Relaxed structures: C2/m As2Te3(201) on I-42d CuInSe2(110)

3 cells of As2Te3(201) on 3 of CuInSe2(110), with [010] along [001]; the film is strained by −3.7% and −4.7% in the plane and +4.2% along its normal. The learned potential PET-MAD placed the film on the substrate, for up to three pairs of terminations. DFT then relaxed up to 6 Å on each side of the interface, with the rest of the substrate held and the rest of the film rigid, and the same atoms of each slab alone.

The strained slab of C2/m As2Te3(201) alone (48 As and 72 Te atoms), relaxed in r2SCAN+rVV10:
120
Lattice="-9.4933 6.689 0 -2.323 -13.3781 0 0 0 35.84" pbc="T T F"
Te -3.043 1.683 6.72
Te -6.208 3.912 6.718
Te -9.372 6.142 6.719
Te -3.475 -2.286 7.358
Te -6.641 -0.056 7.358
Te -9.805 2.173 7.358
As -4.139 -9.954 8.175
As -7.305 -7.726 8.175
As -10.469 -5.495 8.175
Te -3.845 -6.171 8.256
Te -7.01 -3.941 8.256
Te -10.175 -1.711 8.256
As -2.064 -0.287 8.577
As -5.229 1.943 8.576
As -8.393 4.172 8.576
As -2.251 -3.911 9.267
As -5.416 -1.681 9.267
As -8.581 0.548 9.267
Te -2.907 -11.565 9.934
Te -6.071 -9.336 9.933
Te -9.236 -7.106 9.933
As -2.498 -7.619 10.081
As -5.662 -5.389 10.081
As -8.827 -3.159 10.081
Te -0.847 -1.918 10.525
Te -4.011 0.311 10.525
Te -7.176 2.541 10.525
Te -1.149 -5.703 11.269
Te -4.314 -3.474 11.269
Te -7.478 -1.244 11.269
Te -4.558 -7.184 12.691
Te -7.723 -4.954 12.691
Te -10.887 -2.725 12.691
Te -4.842 -10.973 13.349
Te -8.006 -8.743 13.349
Te -11.171 -6.514 13.349
As -3.215 -5.284 13.92
As -6.38 -3.054 13.92
As -9.544 -0.824 13.92
Te -2.861 -1.475 14.143
Te -6.026 0.755 14.143
Te -9.19 2.985 14.143
As -3.457 -9.006 14.664
As -6.621 -6.777 14.664
As -9.785 -4.547 14.664
As -1.327 0.754 15.248
As -4.491 2.983 15.248
As -7.656 5.213 15.248
Te -1.923 -6.776 15.763
Te -5.087 -4.546 15.763
Te -8.251 -2.317 15.763
As -1.57 -2.976 15.979
As -4.735 -0.747 15.979
As -7.899 1.483 15.979
Te -2.272 -10.66 16.57
Te -5.436 -8.43 16.57
Te -8.601 -6.201 16.57
Te -0.236 -1.078 17.225
Te -3.401 1.152 17.225
Te -6.565 3.381 17.225
Te -3.602 -2.466 18.61
Te -6.766 -0.236 18.61
Te -9.931 1.994 18.61
Te -3.885 -6.255 19.268
Te -7.05 -4.025 19.268
Te -10.214 -1.795 19.268
As -2.259 -0.565 19.839
As -5.423 1.664 19.839
As -8.587 3.894 19.839
Te -4.228 -10.135 20.062
Te -7.392 -7.905 20.062
Te -10.557 -5.675 20.062
As -2.5 -4.288 20.583
As -5.664 -2.058 20.583
As -8.829 0.171 20.583
As -2.693 -7.906 21.167
As -5.858 -5.677 21.167
As -9.022 -3.447 21.167
Te -0.966 -2.058 21.682
Te -4.13 0.172 21.682
Te -7.295 2.401 21.682
As -2.937 -11.636 21.897
As -6.101 -9.407 21.897
As -9.265 -7.177 21.897
Te -1.315 -5.942 22.489
Te -4.48 -3.712 22.489
Te -7.644 -1.483 22.489
Te -4.767 -7.508 23.144
Te -7.931 -5.279 23.144
Te -11.096 -3.049 23.144
Te -4.966 -11.143 24.564
Te -8.131 -8.913 24.564
Te -11.295 -6.683 24.564
Te -2.951 -1.559 25.203
Te -6.115 0.671 25.203
Te -9.28 2.901 25.203
As -3.643 -9.262 25.826
As -6.807 -7.033 25.826
As -9.972 -4.803 25.826
Te -3.319 -5.434 25.853
Te -6.484 -3.205 25.853
Te -9.648 -0.975 25.853
As -1.586 0.369 26.523
As -4.751 2.598 26.523
As -7.915 4.828 26.523
As -1.772 -3.252 27.14
As -4.937 -1.022 27.14
As -8.101 1.207 27.14
As -2.038 -6.973 27.63
As -5.203 -4.743 27.63
As -8.367 -2.514 27.63
Te -2.29 -10.712 27.662
Te -5.454 -8.482 27.662
Te -8.618 -6.253 27.662
Te -0.391 -1.289 28.451
Te -3.556 0.941 28.451
Te -6.72 3.171 28.451
Te -3.936 -2.953 29.027
Te -7.1 -0.724 29.027
Te -10.265 1.506 29.027
